Relaxed crystal structures

HgAlCl4 (P-1), relaxed in r2SCAN+rVV10:
{"group": "P-1", "cell": {"a": 6.321, "b": 6.379, "c": 8.963, "alpha": 90.38, "beta": 87.23, "gamma": 118.48}, "sites": [["Hg", "2i", 0.0939, 0.0077, 0.1245], ["Al", "2i", 0.6914, 0.3458, 0.2471], ["Cl", "2i", 0.3609, 0.031, 0.3341], ["Cl", "2i", 0.9928, 0.3253, 0.3272], ["Cl", "2i", 0.6884, 0.6611, 0.3248], ["Cl", "2i", 0.6731, 0.3312, 0.0094]]}

TlGeCl3 (P21/m), relaxed in r2SCAN+rVV10:
{"group": "P2_1/m", "cell": {"a": 5.696, "b": 6.808, "c": 8.191, "beta": 118.57}, "sites": [["Tl", "2e", 0.3957, 0.25, 0.7158], ["Ge", "2e", 0.0317, 0.25, 0.1168], ["Cl", "2e", 0.4565, 0.25, 0.1409], ["Cl", "4f", 0.1289, -0.0004, 0.3305]]}

HgBeCl4 (P42/m), relaxed in r2SCAN+rVV10:
{"group": "P4_2/m", "cell": {"a": 7.712, "c": 5.342}, "sites": [["Be", "2e", 0, 0, 0.25], ["Hg", "2c", 0, 0.5, 0], ["Cl", "4j", 0.1738, 0.0967, 0], ["Cl", "4j", 0.2767, 0.6008, 0]]}

Tl2HfCl6 (R-3), relaxed in r2SCAN+rVV10:
{"group": "R-3", "cell": {"a": 7.026, "c": 17.055}, "sites": [["Hf", "3a", 0, 0, 0], ["Tl", "6c", 0, 0, 0.2512], ["Cl", "18f", 0.1365, 0.3272, 0.0825]]}

Tl2TeCl6 (R-3), relaxed in r2SCAN+rVV10:
{"group": "R-3", "cell": {"a": 7.116, "c": 17.197}, "sites": [["Te", "3a", 0, 0, 0], ["Tl", "6c", 0, 0, 0.2518], ["Cl", "18f", 0.1329, 0.3357, 0.0847]]}

Tl2ThCl6 (R-3), relaxed in r2SCAN+rVV10:
{"group": "R-3", "cell": {"a": 7.524, "c": 16.977}, "sites": [["Th", "3a", 0, 0, 0], ["Tl", "6c", 0, 0, 0.2738], ["Cl", "18f", 0.0884, 0.3327, 0.0864]]}
